Relaxed structures: Pm-3n Mo3Si(100) on Im-3m V(110)

3 cells of Mo3Si(100) on 11 of V(110), with [010] along [1-13]; the film is strained by +1.1% and −4.7% in the plane and +0.9% along its normal. The learned potential PET-MAD placed the film on the substrate, for up to three pairs of terminations. DFT then relaxed up to 6 Å on each side of the interface, with the rest of the substrate held and the rest of the film rigid, and the same atoms of each slab alone.

The interface (45 Mo, 15 Si and 66 V atoms), relaxed in r2SCAN+rVV10:
126
Lattice="0.8599 4.8645 0 -13.7589 2.4322 0 0 0 35.84" pbc="T T F"
V -4.297 1.204 6.522
V -1.717 1.204 6.522
V -12.896 3.636 6.522
V -10.317 3.636 6.522
V -7.737 3.636 6.522
V -5.157 3.636 6.522
V -2.577 3.636 6.522
V 0.003 3.636 6.522
V -11.177 6.069 6.522
V -8.597 6.069 6.522
V -6.017 6.069 6.522
V -11.178 2.423 8.488
V -8.599 2.423 8.488
V -6.019 2.423 8.488
V -3.439 2.423 8.488
V -0.859 2.423 8.488
V -12.038 4.855 8.488
V -9.459 4.855 8.488
V -6.879 4.855 8.488
V -4.299 4.855 8.488
V -1.719 4.855 8.488
V -12.898 7.288 8.488
V -4.3 1.214 10.622
V -1.721 1.214 10.622
V -12.9 3.647 10.622
V -10.32 3.647 10.622
V -7.74 3.647 10.622
V -5.16 3.647 10.622
V -2.58 3.647 10.622
V -0.001 3.647 10.622
V -11.18 6.079 10.622
V -8.6 6.079 10.622
V -6.02 6.079 10.622
V -5.967 2.36 12.641
V -11.229 2.506 12.641
V -0.062 0.086 12.722
V -3.376 2.349 12.722
V -8.598 2.433 12.672
V -6.865 4.817 12.673
V -4.23 4.775 12.71
V -9.471 4.914 12.672
V -12.107 4.956 12.71
V -0.885 2.474 12.766
V -1.693 4.824 12.765
V -10.203 3.882 14.567
V -6.132 5.852 14.569
V -5.108 3.499 14.719
V -11.226 6.235 14.718
V -4.27 0.938 14.842
V -7.764 3.621 14.803
V -12.921 3.93 14.844
V -8.569 6.11 14.803
V -2.583 3.462 14.9
V 0.011 3.84 14.9
V -1.715 1.219 15.302
V -6.166 2.09 16.277
V -11.019 2.776 16.276
V -3.799 1.862 17.048
V -8.593 2.433 17.025
V -13.387 3.003 17.048
V -4.615 4.414 17.188
V -7.007 4.713 17.153
V -9.319 5.017 17.153
V -11.711 5.316 17.187
V -0.194 3.211 17.3
V -2.373 4.087 17.3
Mo -1.713 1.218 18.293
Mo -6.269 2.085 18.459
Mo -10.917 2.781 18.459
Mo -3.779 2.871 19.626
Si -1.283 3.649 19.623
Mo -8.379 3.651 19.605
Mo -12.97 4.43 19.635
Si -5.861 4.5 19.554
Si -10.465 5.231 19.554
Mo -3.356 5.3 19.635
Mo -7.947 6.079 19.605
Mo -12.547 6.859 19.626
Mo -1.713 1.216 20.832
Mo -6.292 2.038 20.884
Mo -10.894 2.828 20.884
Si -4 1.628 22.092
Si -8.593 2.433 22.081
Si -13.185 3.237 22.092
Mo -0.135 3.442 22.095
Mo -2.432 3.856 22.094
Mo -4.729 4.265 22.094
Mo -7.015 4.668 22.085
Mo -9.311 5.062 22.087
Mo -11.597 5.465 22.093
Mo -1.713 1.216 23.319
Mo -6.301 2.033 23.338
Mo -10.884 2.832 23.338
Mo -3.791 2.84 24.557
Si -1.284 3.649 24.556
Mo -8.377 3.651 24.557
Mo -12.963 4.462 24.557
Si -5.87 4.46 24.556
Si -10.456 5.27 24.556
Mo -3.362 5.269 24.557
Mo -7.949 6.079 24.557
Mo -12.535 6.89 24.557
Mo -1.713 1.216 25.807
Mo -6.3 2.026 25.807
Mo -10.886 2.837 25.807
Si -4.006 1.624 26.974
Si -8.592 2.434 26.974
Si -13.178 3.245 26.974
Mo -0.142 3.448 26.963
Mo -2.425 3.85 26.963
Mo -4.728 4.259 26.963
Mo -7.011 4.661 26.963
Mo -9.314 5.069 26.963
Mo -11.597 5.472 26.963
Mo -1.711 1.215 28.413
Mo -6.298 2.026 28.413
Mo -10.884 2.837 28.413
Mo -3.784 2.866 29.256
Mo -8.371 3.676 29.256
Mo -12.957 4.487 29.256
Mo -3.365 5.234 29.256
Mo -7.951 6.045 29.256
Mo -12.537 6.856 29.256
Si -1.283 3.647 29.372
Si -5.869 4.458 29.372
Si -10.455 5.268 29.372

The strained slab of Pm-3n Mo3Si(100) alone (45 Mo and 15 Si atoms), relaxed in r2SCAN+rVV10:
60
Lattice="0.8599 4.8645 0 -13.7589 2.4322 0 0 0 24" pbc="T T F"
Mo -1.713 1.215 6.598
Mo -6.305 2.027 6.599
Mo -10.883 2.836 6.598
Si -1.285 3.648 7.539
Si -5.87 4.459 7.54
Si -10.459 5.27 7.539
Mo -3.794 2.828 7.725
Mo -8.381 3.641 7.725
Mo -12.967 4.45 7.725
Mo -3.36 5.28 7.725
Mo -7.948 6.089 7.725
Mo -12.534 6.901 7.725
Mo -1.714 1.217 8.932
Mo -6.301 2.028 8.931
Mo -10.887 2.838 8.931
Si -4.008 1.622 10.148
Si -8.594 2.433 10.148
Si -13.18 3.244 10.148
Mo -0.142 3.447 10.122
Mo -2.427 3.851 10.122
Mo -4.728 4.258 10.121
Mo -7.013 4.662 10.122
Mo -9.315 5.069 10.122
Mo -11.6 5.473 10.122
Mo -1.715 1.216 11.412
Mo -6.3 2.027 11.412
Mo -10.887 2.838 11.412
Mo -3.792 2.84 12.609
Si -1.285 3.649 12.608
Mo -8.378 3.651 12.609
Mo -12.964 4.462 12.609
Si -5.871 4.46 12.608
Si -10.457 5.27 12.608
Mo -3.364 5.269 12.609
Mo -7.95 6.079 12.609
Mo -12.536 6.89 12.609
Mo -1.714 1.216 13.859
Mo -6.301 2.027 13.859
Mo -10.887 2.837 13.859
Si -4.007 1.624 15.026
Si -8.593 2.434 15.026
Si -13.179 3.245 15.026
Mo -0.143 3.448 15.015
Mo -2.426 3.85 15.016
Mo -4.729 4.259 15.015
Mo -7.012 4.661 15.016
Mo -9.315 5.069 15.015
Mo -11.598 5.472 15.016
Mo -1.712 1.215 16.465
Mo -6.299 2.026 16.465
Mo -10.885 2.837 16.465
Mo -3.785 2.866 17.308
Mo -8.372 3.676 17.308
Mo -12.958 4.487 17.308
Mo -3.365 5.234 17.308
Mo -7.952 6.045 17.308
Mo -12.538 6.856 17.308
Si -1.284 3.647 17.424
Si -5.87 4.458 17.424
Si -10.456 5.269 17.424

The interface (45 Mo, 15 Si and 66 V atoms), relaxed in r2SCAN+rVV10:
126
Lattice="0.8599 4.8645 0 -13.7589 2.4322 0 0 0 38.4" pbc="T T F"
V -4.297 1.204 7.535
V -1.717 1.204 7.535
V -12.896 3.636 7.535
V -10.317 3.636 7.535
V -7.737 3.636 7.535
V -5.157 3.636 7.535
V -2.577 3.636 7.535
V 0.003 3.636 7.535
V -11.177 6.069 7.535
V -8.597 6.069 7.535
V -6.017 6.069 7.535
V -11.178 2.423 9.5
V -8.599 2.423 9.5
V -6.019 2.423 9.5
V -3.439 2.423 9.5
V -0.859 2.423 9.5
V -12.038 4.855 9.5
V -9.459 4.855 9.5
V -6.879 4.855 9.5
V -4.299 4.855 9.5
V -1.719 4.855 9.5
V -12.898 7.288 9.5
V -4.3 1.214 11.635
V -1.721 1.214 11.635
V -12.9 3.647 11.635
V -10.32 3.647 11.635
V -7.74 3.647 11.635
V -5.16 3.647 11.635
V -2.58 3.647 11.635
V -0.001 3.647 11.635
V -11.18 6.079 11.635
V -8.6 6.079 11.635
V -6.02 6.079 11.635
V -11.157 2.415 13.724
V -8.574 2.395 13.723
V -0.863 2.44 13.719
V -6.045 2.47 13.723
V -3.461 2.452 13.723
V -9.437 4.827 13.715
V -12.028 4.85 13.72
V -6.879 4.865 13.713
V -4.321 4.904 13.715
V -1.73 4.881 13.721
V -12.894 7.292 13.72
V -6.887 1.262 15.849
V -1.71 1.258 15.79
V -4.255 1.367 15.806
V -10.363 3.502 15.806
V -12.907 3.612 15.791
V -7.731 3.606 15.85
V -2.542 3.749 15.831
V 0.002 3.651 15.792
V -5.138 3.791 15.817
V -8.619 5.942 15.818
V -11.213 5.986 15.832
V -8.786 2.138 17.825
V -5.829 2.731 17.822
V -9.608 4.522 17.817
V -4.15 5.212 17.819
V -11.353 2.151 17.931
V -0.804 2.46 17.853
V -3.265 2.722 17.929
V 0.805 4.843 17.855
V -12.118 4.775 17.957
V -1.64 4.962 17.956
V -6.881 4.864 18.206
Si -0.005 3.655 19.936
Si -4.752 4.162 19.93
Si -9.017 5.579 19.929
Mo -1.602 1.366 20.07
Mo -3.96 1.612 20.082
Mo -6.264 1.945 20.109
Mo -8.365 2.935 20.112
Mo -10.667 3.264 20.083
Mo -13.024 3.513 20.072
Mo -2.369 3.938 20.81
Mo -11.401 5.807 20.81
Mo -6.884 4.872 21.158
Si -2.731 1.6 22.45
Mo -0.215 2.452 22.399
Mo -4.819 3.193 22.42
Mo 0.206 4.862 22.4
Mo -8.948 6.553 22.422
Si -7.314 2.44 22.493
Si -11.898 3.279 22.451
Mo -9.402 4.142 22.455
Mo -4.366 5.604 22.456
Mo -2.291 4.037 23.54
Mo -11.479 5.704 23.54
Mo -6.885 4.871 23.628
Mo -1.581 1.425 24.862
Mo -3.875 1.832 24.862
Mo -6.168 2.235 24.862
Mo -8.461 2.643 24.862
Mo -10.754 3.046 24.862
Mo -13.047 3.454 24.862
Si -0.005 3.655 24.863
Si -4.591 4.465 24.863
Si -9.178 5.276 24.863
Mo -2.298 4.06 26.078
Mo -6.884 4.871 26.078
Mo -11.47 5.681 26.078
Si -2.727 1.63 27.313
Si -7.313 2.441 27.313
Mo -0.219 2.437 27.311
Mo -4.805 3.248 27.311
Si -11.9 3.252 27.313
Mo -9.392 4.058 27.311
Mo 0.21 4.865 27.304
Mo -4.377 5.676 27.304
Mo -8.963 6.487 27.304
Mo -2.296 4.063 28.563
Mo -6.882 4.874 28.563
Mo -11.468 5.684 28.563
Mo -1.568 1.443 29.706
Mo -3.879 1.85 29.708
Mo -6.155 2.254 29.706
Mo -8.466 2.66 29.708
Mo -10.741 3.065 29.706
Mo -13.052 3.471 29.708
Si -0.002 3.673 29.872
Si -4.588 4.484 29.872
Si -9.175 5.294 29.872
Mo -2.314 3.958 30.91
Mo -6.901 4.769 30.91
Mo -11.487 5.579 30.91

The strained slab of Pm-3n Mo3Si(100) alone (45 Mo and 15 Si atoms), relaxed in r2SCAN+rVV10:
60
Lattice="0.8599 4.8645 0 -13.7589 2.4322 0 0 0 24" pbc="T T F"
Si -0.005 3.656 6.52
Si -4.591 4.467 6.52
Si -9.178 5.278 6.52
Mo -1.564 1.423 6.646
Mo -3.893 1.837 6.646
Mo -6.15 2.234 6.646
Mo -8.479 2.648 6.646
Mo -10.736 3.045 6.646
Mo -13.065 3.459 6.646
Mo -2.298 4.063 7.476
Mo -6.884 4.874 7.476
Mo -11.471 5.684 7.476
Si -2.728 1.631 8.96
Si -7.314 2.442 8.96
Mo -0.218 2.45 8.962
Si -11.901 3.252 8.96
Mo -4.805 3.261 8.962
Mo -9.391 4.072 8.962
Mo 0.209 4.866 8.963
Mo -4.377 5.677 8.963
Mo -8.964 6.488 8.963
Mo -2.298 4.062 10.088
Mo -6.885 4.873 10.088
Mo -11.471 5.684 10.088
Mo -1.581 1.427 11.39
Mo -3.875 1.835 11.39
Mo -6.168 2.238 11.39
Mo -8.461 2.646 11.39
Mo -10.754 3.049 11.39
Mo -13.047 3.456 11.39
Si -0.005 3.657 11.391
Si -4.591 4.468 11.391
Si -9.178 5.279 11.391
Mo -2.298 4.062 12.605
Mo -6.884 4.873 12.605
Mo -11.471 5.684 12.605
Si -2.727 1.633 13.841
Si -7.313 2.443 13.841
Mo -0.219 2.439 13.839
Si -11.9 3.254 13.841
Mo -4.805 3.25 13.839
Mo -9.392 4.061 13.839
Mo 0.21 4.868 13.832
Mo -4.377 5.678 13.832
Mo -8.963 6.489 13.832
Mo -2.296 4.065 15.091
Mo -6.882 4.876 15.091
Mo -11.468 5.687 15.091
Mo -1.569 1.446 16.234
Mo -3.88 1.852 16.236
Mo -6.155 2.256 16.234
Mo -8.466 2.663 16.236
Mo -10.741 3.067 16.234
Mo -13.052 3.474 16.236
Si -0.002 3.675 16.4
Si -4.589 4.486 16.4
Si -9.175 5.297 16.4
Mo -2.314 3.96 17.438
Mo -6.901 4.771 17.438
Mo -11.487 5.582 17.438
